Relaxed structures from a DFT study of Zn on In's site in InGaZnO4 (P2/m)

They can include metastable forms and reference structures, such as a clean host or a free molecule. Learned potentials proposed many of the starting structures, and made any amorphous part.

A periodic cell (Ga24In23O96Zn25, charge +1, net moment 2 μB), relaxed in HSE06:
168
Lattice="-6.6269 -7.6318 8.5523 -6.6422 7.5823 -8.6074 -3.3892 -9.5682 -8.6349" pbc="T T T"
O -9.959 -1.949 -14.946
Ga -8.352 -2.922 -14.73
O -13.34 -5.798 -12.839
O -6.715 -5.783 -12.797
O -8.356 -2.934 -12.782
O -10.015 -0.075 -12.795
O -10.004 -5.774 -12.693
O -11.646 -2.917 -12.698
O -8.351 2.741 -12.668
In -11.673 -4.828 -11.71
In -8.368 -4.837 -11.668
In -6.678 -2.006 -11.658
In -9.994 -1.946 -11.706
Zn -8.354 0.882 -11.633
O -11.713 -6.748 -10.708
O -6.714 -3.903 -10.66
O -8.296 -0.946 -10.733
O -8.377 -6.737 -10.553
O -10.016 -3.862 -10.559
Zn -11.688 -6.733 -8.745
Zn -5.048 -6.715 -8.677
Zn -6.695 -3.87 -8.669
Zn -8.321 -0.992 -8.71
Zn -9.956 1.848 -8.713
Ga -6.724 -9.586 -8.618
Ga -8.389 -6.736 -8.608
Ga -10.028 -3.88 -8.616
Ga -11.654 -1.029 -8.63
Ga -5.037 -1.003 -8.598
Ga -6.681 1.848 -8.632
O -13.399 -7.733 -8.405
O -6.772 -7.701 -8.41
O -8.421 -4.854 -8.406
O -10.027 -1.989 -8.448
O -6.718 3.728 -8.422
O -10.004 -7.641 -8.29
O -11.637 -4.81 -8.283
O -4.973 -4.772 -8.281
O -6.637 -1.926 -8.321
O -8.274 0.927 -8.299
O -6.738 -9.601 -6.468
O -15.041 -6.776 -6.485
O -10.062 -3.886 -6.455
O -11.684 -1.042 -6.473
O -5.058 -1.012 -6.451
O -8.346 4.688 -6.453
O -13.378 -9.62 -6.435
O -9.956 -9.55 -6.354
O -8.411 -6.745 -6.447
O -3.401 -3.861 -6.394
O -6.692 1.841 -6.444
O -11.652 -6.715 -6.281
O -4.972 -6.667 -6.336
O -13.294 -3.865 -6.291
O -6.619 -3.813 -6.342
O -8.26 -0.964 -6.343
O -9.903 1.889 -6.345
O -4.925 4.767 -6.312
Ga -8.339 -10.522 -6.17
Zn -13.352 -7.695 -6.177
Zn -11.665 -10.552 -6.097
Zn -5.036 -10.525 -6.076
Ga -10.003 -7.674 -6.137
Zn -6.694 -7.661 -6.073
Ga -3.37 -7.651 -6.097
Ga -11.653 -4.816 -6.128
Zn -8.343 -4.804 -6.064
Ga -5.008 -4.787 -6.13
Zn -9.973 -1.948 -6.059
Ga -6.653 -1.933 -6.126
Ga -8.289 0.92 -6.143
Zn -3.349 -1.916 -6.045
Zn -4.993 0.925 -6.043
Zn -6.641 3.771 -6.046
O -8.346 -10.526 -4.227
O -10.02 -7.668 -4.197
O -11.652 -4.821 -4.193
O -5.013 -4.783 -4.185
O -13.295 -1.984 -4.208
O -6.656 -1.935 -4.188
O -8.303 0.914 -4.197
O -9.991 -13.392 -4.118
O -11.639 -10.536 -4.106
O -13.37 -7.672 -4.114
O -6.658 -7.643 -4.087
O -8.307 -4.789 -4.079
O -9.951 -1.936 -4.077
O -3.321 -1.903 -4.057
O -11.6 0.91 -4.085
O -4.966 0.942 -4.057
In -11.667 -12.462 -3.123
In -8.348 -12.432 -3.131
In -9.992 -9.578 -3.106
In -6.674 -9.56 -3.1
In -11.65 -6.711 -3.051
In -8.32 -6.71 -3.08
In -4.982 -6.7 -3.108
In -13.287 -3.882 -3.054
In -9.972 -3.852 -3.071
In -6.667 -3.842 -3.068
In -3.375 -3.797 -3.06
In -11.627 -1.005 -3.084
In -8.306 -0.986 -3.075
In -4.998 -0.964 -3.05
In -9.955 1.867 -3.101
In -6.643 1.878 -3.067
In -1.672 -0.961 -3.045
In -3.324 1.887 -3.041
O -11.694 -14.368 -2.114
O -6.712 -11.486 -2.105
O -8.349 -8.636 -2.091
O -9.987 -5.77 -2.078
O -3.262 -5.73 -2.131
O -11.643 -2.913 -2.076
O -5.029 -2.883 -2.057
O -6.675 -0.03 -2.055
O -8.344 -14.331 -1.987
O -9.994 -11.492 -1.995
O -11.661 -8.633 -2.002
O -5.002 -8.599 -1.963
O -13.314 -5.787 -2.019
O -6.63 -5.75 -1.967
O -1.682 -2.882 -1.952
O -9.956 -0.026 -1.96
O -8.309 -2.885 -1.949
O -3.324 -0.014 -1.928
Ga -8.38 -14.349 -0.066
Ga -10.017 -11.482 -0.071
Zn -6.683 -11.474 -0.141
Zn -8.317 -8.623 -0.105
Zn -9.965 -5.764 -0.09
Zn -11.621 -2.905 -0.088
Zn -4.997 -2.873 -0.067
Zn -6.648 -0.014 -0.069
Ga -6.655 -5.756 -0.024
Ga -8.319 -2.901 -0.006
Ga -1.686 -2.879 0.005
Ga -9.966 -0.051 -0.038
O -11.696 -6.754 0.13
O -5.022 -6.72 0.149
O -8.403 -12.459 0.195
O -10.048 -9.61 0.156
O -6.708 -3.875 0.189
O -8.365 -1.014 0.209
O -1.723 -0.999 0.202
O -9.966 -15.265 0.256
O -6.606 -9.556 0.299
O -8.251 -6.686 0.277
O -9.916 -3.824 0.294
O -3.286 -3.807 0.285
O -11.554 -0.961 0.3
O -4.941 -0.933 0.316
O -6.673 -5.778 2.13
O -8.25 -8.574 2.239
O -9.896 -5.725 2.232
O -8.336 -2.918 2.153
O -4.91 -2.838 2.259
Zn -8.349 -12.435 2.429
Ga -8.279 -6.69 2.442
Ga -9.938 -3.841 2.446
Ga -6.644 -9.543 2.459
Zn -4.97 -6.686 2.539
Zn -6.627 -3.839 2.528
Ga -3.301 -3.814 2.462
O -8.294 -6.693 4.386
In -6.632 -5.736 5.521
O -6.654 -7.652 6.52
Zn -6.63 -7.636 8.511

A periodic cell (Ga24In23O96Zn25, charge -1), relaxed in HSE06:
168
Lattice="-6.6269 -7.6318 8.5523 -6.6422 7.5823 -8.6074 -3.3892 -9.5682 -8.6349" pbc="T T T"
O -9.96 -1.942 -14.943
Ga -8.342 -2.91 -14.735
O -13.347 -5.798 -12.819
O -6.706 -5.769 -12.797
O -8.347 -2.907 -12.798
O -9.997 -0.061 -12.796
O -10.001 -5.766 -12.686
O -11.65 -2.914 -12.687
O -8.315 2.814 -12.669
In -11.675 -4.834 -11.685
In -8.352 -4.812 -11.683
In -9.998 -1.962 -11.683
In -8.29 0.899 -11.654
O -11.702 -6.756 -10.699
O -6.713 -3.86 -10.675
O -8.366 -1.022 -10.661
O -8.354 -6.725 -10.572
O -10.004 -3.867 -10.568
Zn -11.672 -6.739 -8.697
Zn -5.04 -6.716 -8.689
Zn -6.688 -3.855 -8.692
Zn -8.337 -1.005 -8.68
Ga -13.359 -9.611 -8.645
Ga -6.722 -9.592 -8.628
Ga -8.37 -6.737 -8.626
Ga -10.02 -3.88 -8.62
Ga -5.032 -0.997 -8.624
Ga -6.678 1.849 -8.62
O -13.396 -7.733 -8.474
O -6.755 -7.71 -8.425
O -8.404 -4.851 -8.428
O -10.057 -1.996 -8.416
O -6.716 3.734 -8.366
O -9.962 -7.664 -8.349
O -11.618 -4.796 -8.348
O -4.983 -4.779 -8.298
O -6.63 -1.921 -8.278
O -8.278 0.93 -8.275
O -13.374 -9.611 -6.495
O -6.744 -9.599 -6.462
O -15.014 -6.777 -6.495
O -8.391 -6.748 -6.479
O -10.04 -3.898 -6.475
O -11.687 -1.04 -6.456
O -9.954 -9.553 -6.388
O -11.597 -6.696 -6.413
O -3.403 -3.876 -6.431
O -13.25 -3.845 -6.383
O -5.052 -1.022 -6.406
O -6.708 1.845 -6.405
O -8.353 4.7 -6.425
O -4.964 -6.674 -6.337
O -6.613 -3.823 -6.338
O -8.266 -0.967 -6.326
O -9.915 1.892 -6.328
O -4.919 4.775 -6.301
Ga -8.344 -10.521 -6.158
Zn -11.672 -10.54 -6.1
Zn -5.037 -10.515 -6.065
Ga -9.992 -7.668 -6.134
Zn -6.688 -7.662 -6.065
Ga -3.347 -7.642 -6.126
Ga -11.637 -4.822 -6.13
Zn -8.333 -4.813 -6.074
Ga -5.002 -4.792 -6.131
Zn -9.981 -1.964 -6.062
Ga -6.649 -1.938 -6.134
Ga -8.299 0.918 -6.128
Zn -4.997 0.921 -6.057
Zn -13.301 -7.678 -6.039
Zn -3.346 -1.935 -6.046
Zn -6.642 3.779 -6.041
O -8.357 -10.521 -4.22
O -9.993 -7.679 -4.232
O -11.65 -4.818 -4.227
O -5.012 -4.798 -4.189
O -13.292 -1.978 -4.214
O -6.666 -1.952 -4.186
O -8.315 0.907 -4.182
O -9.996 -13.38 -4.112
O -11.641 -10.528 -4.121
O -13.253 -7.648 -4.085
O -6.663 -7.642 -4.082
O -8.303 -4.796 -4.093
O -9.957 -1.958 -4.079
O -3.315 -1.922 -4.054
O -11.601 0.91 -4.078
O -4.968 0.937 -4.055
In -11.669 -12.433 -3.115
In -8.359 -12.421 -3.101
In -6.69 -9.559 -3.088
In -13.288 -9.546 -3.105
In -10.024 -9.535 -3.104
Zn -11.648 -6.725 -3.101
In -8.379 -6.718 -3.1
In -5.014 -6.7 -3.073
In -13.272 -3.915 -3.098
In -10.009 -3.904 -3.096
In -6.671 -3.856 -3.071
In -3.338 -3.841 -3.058
In -11.628 -1.017 -3.086
In -8.317 -1.006 -3.07
In -4.994 -0.985 -3.069
In -9.959 1.862 -3.063
In -6.64 1.875 -3.059
In -3.322 1.888 -3.056
In -1.668 -0.98 -3.045
O -11.696 -14.36 -2.123
O -6.713 -11.479 -2.093
O -8.355 -8.633 -2.085
O -10.044 -5.803 -2.116
O -3.365 -5.759 -2.064
O -11.656 -2.922 -2.08
O -5.019 -2.905 -2.067
O -6.669 -0.052 -2.068
O -8.361 -14.332 -1.988
O -10.005 -11.472 -1.987
O -11.647 -8.632 -1.975
O -5.015 -8.603 -1.958
O -13.304 -5.771 -1.97
O -6.673 -5.757 -1.958
O -8.322 -2.911 -1.956
O -9.964 -0.049 -1.957
O -1.671 -2.879 -1.927
O -3.322 -0.021 -1.935
Zn -9.996 -5.772 -0.162
Zn -6.681 -11.466 -0.101
Zn -8.334 -8.611 -0.105
Zn -3.34 -5.739 -0.081
Zn -11.625 -2.91 -0.101
Zn -4.99 -2.885 -0.082
Zn -6.638 -0.029 -0.077
Ga -8.36 -14.344 -0.039
Ga -10.012 -11.485 -0.047
Ga -5.025 -8.608 -0.016
Ga -6.68 -5.758 -0.021
Ga -8.328 -2.909 -0.019
Ga -1.683 -2.88 0.011
O -8.403 -12.461 0.156
O -10.047 -9.605 0.181
O -11.7 -6.754 0.212
O -5.064 -6.726 0.191
O -6.71 -3.876 0.189
O -8.361 -1.025 0.182
O -1.721 -0.996 0.217
O -9.962 -15.265 0.256
O -6.624 -9.525 0.285
O -8.283 -6.673 0.294
O -9.923 -3.839 0.294
O -3.283 -3.802 0.315
O -11.566 -0.971 0.291
O -4.927 -0.95 0.307
O -8.341 -2.911 2.142
O -8.252 -8.572 2.25
O -6.693 -5.767 2.15
O -9.901 -5.717 2.272
O -4.917 -2.836 2.271
Ga -8.295 -6.688 2.445
Ga -9.938 -3.839 2.444
Zn -8.321 -12.421 2.511
Ga -6.642 -9.548 2.453
Zn -4.987 -6.685 2.542
Zn -6.636 -3.829 2.536
Ga -3.306 -3.809 2.481
O -8.293 -6.7 4.394
In -6.633 -5.732 5.52
O -6.658 -7.652 6.518
Zn -6.629 -7.635 8.504

A periodic cell (Ga24In23O96Zn25, net moment 1 μB), relaxed in HSE06:
168
Lattice="-6.6269 -7.6318 8.5523 -6.6422 7.5823 -8.6074 -3.3892 -9.5682 -8.6349" pbc="T T T"
O -9.966 -1.955 -14.967
Ga -8.348 -2.908 -14.744
O -13.349 -5.801 -12.824
O -6.713 -5.771 -12.797
O -8.361 -2.903 -12.794
O -10.04 -0.086 -12.829
O -10.003 -5.766 -12.694
O -11.657 -2.922 -12.7
O -8.305 2.696 -12.632
In -11.676 -4.831 -11.698
In -8.366 -4.816 -11.684
In -10.01 -1.936 -11.713
In -6.709 -1.929 -11.67
Zn -8.339 0.894 -11.67
O -11.701 -6.752 -10.707
O -6.729 -3.853 -10.677
O -8.373 -0.909 -10.708
O -8.368 -6.727 -10.571
O -10.008 -3.849 -10.572
Ga -13.356 -9.606 -8.66
Zn -11.687 -6.737 -8.722
Zn -5.053 -6.712 -8.685
Zn -6.694 -3.856 -8.689
Zn -8.333 -0.976 -8.711
Zn -9.953 1.827 -8.712
Ga -6.727 -9.593 -8.626
Ga -8.383 -6.735 -8.627
Ga -10.019 -3.873 -8.629
Ga -5.034 -1.003 -8.595
Ga -6.663 1.858 -8.606
O -13.398 -7.73 -8.458
O -6.774 -7.71 -8.427
O -8.411 -4.852 -8.423
O -10.036 -1.985 -8.436
O -6.711 3.743 -8.374
O -9.984 -7.653 -8.319
O -11.619 -4.8 -8.321
O -4.982 -4.766 -8.297
O -6.645 -1.914 -8.317
O -8.258 0.936 -8.259
O -13.38 -9.602 -6.467
O -6.746 -9.602 -6.472
O -15.046 -6.78 -6.529
O -8.406 -6.744 -6.46
O -10.045 -3.887 -6.468
O -11.686 -1.044 -6.467
O -9.954 -9.549 -6.365
O -11.627 -6.701 -6.35
O -4.982 -6.668 -6.36
O -13.269 -3.859 -6.351
O -3.391 -3.88 -6.415
O -5.053 -1.028 -6.435
O -6.683 1.846 -6.416
O -8.36 4.689 -6.441
O -6.613 -3.816 -6.341
O -8.257 -0.966 -6.326
O -9.907 1.886 -6.33
O -4.917 4.779 -6.302
Ga -8.344 -10.526 -6.168
Ga -10.004 -7.667 -6.157
Ga -11.642 -4.815 -6.155
Zn -11.675 -10.537 -6.103
Zn -5.042 -10.524 -6.076
Zn -13.351 -7.671 -6.076
Zn -6.696 -7.664 -6.077
Ga -3.373 -7.652 -6.127
Zn -8.336 -4.807 -6.071
Ga -5.001 -4.791 -6.138
Zn -9.974 -1.952 -6.068
Ga -6.653 -1.938 -6.124
Ga -8.285 0.922 -6.139
Zn -3.342 -1.938 -6.044
Zn -4.982 0.918 -6.048
Zn -6.639 3.784 -6.05
O -8.357 -10.53 -4.226
O -10.026 -7.666 -4.214
O -11.639 -4.818 -4.217
O -5 -4.803 -4.19
O -13.297 -1.995 -4.216
O -6.651 -1.949 -4.183
O -8.303 0.913 -4.191
O -10.003 -13.38 -4.114
O -11.663 -10.506 -4.114
O -6.667 -7.65 -4.093
O -13.387 -7.609 -4.078
O -8.299 -4.793 -4.084
O -9.949 -1.942 -4.083
O -3.306 -1.941 -4.056
O -11.603 0.908 -4.081
O -4.957 0.928 -4.058
In -11.68 -12.435 -3.123
In -8.358 -12.434 -3.104
In -10.009 -9.571 -3.111
In -6.687 -9.567 -3.097
In -11.677 -6.708 -3.073
In -8.331 -6.713 -3.09
In -4.986 -6.718 -3.108
In -13.294 -3.908 -3.075
In -9.975 -3.859 -3.084
In -6.653 -3.855 -3.069
In -3.327 -3.864 -3.063
In -11.629 -1.013 -3.09
In -8.305 -0.992 -3.077
In -4.983 -0.991 -3.057
In -9.958 1.862 -3.077
In -6.637 1.875 -3.073
In -1.67 -0.978 -3.048
In -3.323 1.887 -3.049
O -11.705 -14.354 -2.123
O -6.714 -11.484 -2.098
O -8.363 -8.633 -2.097
O -9.995 -5.776 -2.088
O -3.275 -5.817 -2.102
O -11.647 -2.922 -2.088
O -4.999 -2.92 -2.066
O -6.66 -0.046 -2.067
O -8.359 -14.339 -1.99
O -10.011 -11.477 -1.998
O -11.662 -8.623 -1.991
O -5.024 -8.608 -1.964
O -13.264 -5.758 -1.959
O -6.636 -5.76 -1.967
O -8.305 -2.896 -1.955
O -9.956 -0.043 -1.964
O -1.675 -2.891 -1.939
O -3.322 -0.023 -1.936
Ga -10.009 -11.488 -0.057
Zn -6.688 -11.474 -0.113
Zn -8.326 -8.619 -0.11
Zn -9.966 -5.762 -0.104
Zn -11.62 -2.902 -0.105
Zn -4.987 -2.889 -0.078
Zn -6.642 -0.023 -0.081
Ga -8.378 -14.348 -0.042
Ga -5.02 -8.611 -0.026
Ga -6.658 -5.759 -0.024
Ga -8.319 -2.9 -0.013
Ga -1.687 -2.886 0.011
O -8.405 -12.46 0.146
O -9.979 -15.272 0.236
O -10.049 -9.61 0.16
O -11.68 -6.758 0.18
O -5.035 -6.724 0.169
O -6.708 -3.877 0.184
O -8.361 -1.015 0.196
O -1.729 -1.005 0.204
O -6.617 -9.539 0.288
O -8.256 -6.682 0.279
O -9.916 -3.824 0.291
O -3.282 -3.824 0.286
O -11.555 -0.965 0.288
O -4.938 -0.949 0.306
O -6.679 -5.773 2.139
O -8.335 -2.908 2.148
O -8.252 -8.574 2.243
O -9.888 -5.716 2.246
O -4.912 -2.843 2.258
Ga -6.643 -9.553 2.448
Ga -8.279 -6.691 2.447
Ga -9.935 -3.833 2.446
Zn -8.329 -12.45 2.53
Zn -4.975 -6.689 2.542
Zn -6.631 -3.835 2.536
Ga -3.307 -3.82 2.48
O -8.294 -6.699 4.39
In -6.636 -5.732 5.527
O -6.659 -7.66 6.514
Zn -6.634 -7.642 8.504

A periodic cell (Ga24In23O96Zn25, charge -1), relaxed in HSE06:
168
Lattice="-6.6269 -7.6318 8.5523 -6.6422 7.5823 -8.6074 -3.3892 -9.5682 -8.6349" pbc="T T T"
O -9.96 -1.949 -14.972
O -13.346 -5.794 -12.82
O -6.71 -5.773 -12.798
O -8.359 -2.921 -12.813
O -10.034 -0.08 -12.823
O -10.001 -5.769 -12.693
O -11.645 -2.912 -12.689
O -8.303 2.779 -12.645
In -11.672 -4.828 -11.694
In -8.362 -4.811 -11.687
In -9.991 -1.93 -11.692
In -6.716 -1.912 -11.67
Zn -8.338 0.894 -11.668
O -11.698 -6.753 -10.704
O -6.724 -3.858 -10.678
O -8.374 -0.991 -10.69
O -8.364 -6.726 -10.572
O -10.007 -3.862 -10.569
Ga -13.356 -9.611 -8.652
Zn -11.68 -6.741 -8.712
Zn -5.045 -6.712 -8.681
Zn -6.694 -3.848 -8.695
Zn -8.337 -0.984 -8.739
Ga -6.726 -9.591 -8.623
Ga -8.375 -6.734 -8.629
Ga -10.018 -3.873 -8.63
Ga -5.03 -1.003 -8.59
Ga -6.676 1.852 -8.614
O -13.393 -7.734 -8.473
O -6.767 -7.71 -8.428
O -8.408 -4.853 -8.425
O -10.051 -1.992 -8.408
O -6.717 3.737 -8.363
O -9.97 -7.661 -8.329
O -11.614 -4.8 -8.332
O -4.988 -4.768 -8.306
O -6.638 -1.912 -8.288
O -8.272 0.934 -8.253
O -13.379 -9.614 -6.5
O -6.747 -9.597 -6.461
O -15.032 -6.777 -6.53
O -8.395 -6.747 -6.463
O -10.038 -3.894 -6.466
O -11.69 -1.043 -6.452
O -9.954 -9.55 -6.366
O -11.606 -6.699 -6.379
O -4.974 -6.669 -6.367
O -13.253 -3.852 -6.375
O -3.397 -3.881 -6.44
O -5.046 -1.026 -6.422
O -6.691 1.843 -6.407
O -8.353 4.7 -6.425
O -6.618 -3.818 -6.344
O -8.261 -0.965 -6.311
O -9.911 1.89 -6.31
O -4.917 4.77 -6.312
Ga -14.974 -10.547 -6.196
Ga -8.343 -10.524 -6.157
Ga -9.996 -7.667 -6.156
Ga -11.637 -4.817 -6.162
Zn -11.678 -10.535 -6.093
Zn -5.035 -10.513 -6.064
Zn -6.685 -7.66 -6.063
Ga -3.358 -7.645 -6.114
Zn -8.333 -4.81 -6.071
Ga -5.004 -4.79 -6.139
Zn -9.976 -1.955 -6.077
Ga -6.654 -1.936 -6.136
Ga -8.294 0.92 -6.142
Zn -13.337 -7.679 -6.048
Zn -3.34 -1.945 -6.034
Zn -4.989 0.919 -6.047
Zn -6.64 3.779 -6.049
O -8.352 -10.525 -4.217
O -10.004 -7.67 -4.218
O -11.636 -4.818 -4.227
O -5.017 -4.797 -4.203
O -13.296 -1.981 -4.214
O -6.655 -1.95 -4.188
O -8.306 0.912 -4.186
O -10.001 -13.377 -4.106
O -11.656 -10.513 -4.11
O -13.31 -7.65 -4.097
O -6.654 -7.642 -4.081
O -8.302 -4.795 -4.085
O -9.953 -1.947 -4.084
O -11.605 0.91 -4.079
O -4.959 0.931 -4.055
O -3.31 -1.936 -4.05
In -11.678 -12.43 -3.113
In -8.354 -12.43 -3.094
In -10.009 -9.57 -3.102
In -6.677 -9.56 -3.085
In -11.688 -6.721 -3.094
In -8.331 -6.713 -3.088
In -4.973 -6.705 -3.082
In -13.313 -3.913 -3.091
In -9.984 -3.866 -3.09
In -6.652 -3.856 -3.073
In -3.318 -3.881 -3.058
In -11.632 -1.015 -3.09
In -8.308 -0.996 -3.082
In -4.984 -0.995 -3.063
In -9.957 1.862 -3.074
In -6.638 1.874 -3.071
In -1.673 -0.983 -3.042
In -3.323 1.887 -3.047
O -11.703 -14.356 -2.121
O -6.708 -11.479 -2.091
O -8.359 -8.631 -2.091
O -10.007 -5.783 -2.094
O -3.351 -5.776 -2.079
O -11.658 -2.931 -2.094
O -5.006 -2.912 -2.066
O -6.66 -0.049 -2.07
O -8.356 -14.338 -1.99
O -10.007 -11.475 -1.988
O -11.645 -8.629 -1.972
O -13.269 -5.763 -1.96
O -6.657 -5.756 -1.958
O -8.309 -2.901 -1.959
O -9.958 -0.049 -1.964
O -5.025 -8.607 -1.949
O -1.675 -2.872 -1.915
O -3.325 -0.021 -1.931
Zn -6.686 -11.47 -0.099
Zn -8.328 -8.616 -0.105
Zn -9.976 -5.765 -0.112
Zn -3.325 -5.747 -0.128
Zn -11.626 -2.912 -0.112
Zn -4.984 -2.89 -0.083
Zn -6.638 -0.029 -0.084
Ga -8.367 -14.345 -0.034
Ga -10.007 -11.49 -0.04
Ga -5.024 -8.608 -0.014
Ga -6.666 -5.758 -0.02
Ga -8.319 -2.902 -0.018
Ga -1.688 -2.879 0.02
O -8.4 -12.46 0.136
O -9.97 -15.268 0.232
O -10.044 -9.608 0.168
O -11.688 -6.756 0.191
O -5.055 -6.727 0.203
O -6.707 -3.875 0.19
O -8.355 -1.02 0.185
O -1.729 -0.996 0.219
O -6.624 -9.531 0.29
O -8.266 -6.679 0.288
O -9.915 -3.828 0.285
O -3.282 -3.812 0.324
O -11.561 -0.975 0.276
O -4.933 -0.951 0.312
O -8.339 -2.907 2.147
O -8.254 -8.573 2.249
O -6.692 -5.765 2.153
O -9.894 -5.716 2.252
O -4.917 -2.837 2.274
Ga -9.936 -3.834 2.447
Ga -6.644 -9.552 2.454
Ga -8.286 -6.691 2.453
Zn -4.981 -6.684 2.537
Zn -6.634 -3.828 2.543
Ga -3.305 -3.815 2.477
Zn -8.324 -12.441 2.563
O -8.298 -6.699 4.396
In -6.634 -5.731 5.53
O -6.661 -7.657 6.517
Zn -6.632 -7.637 8.508
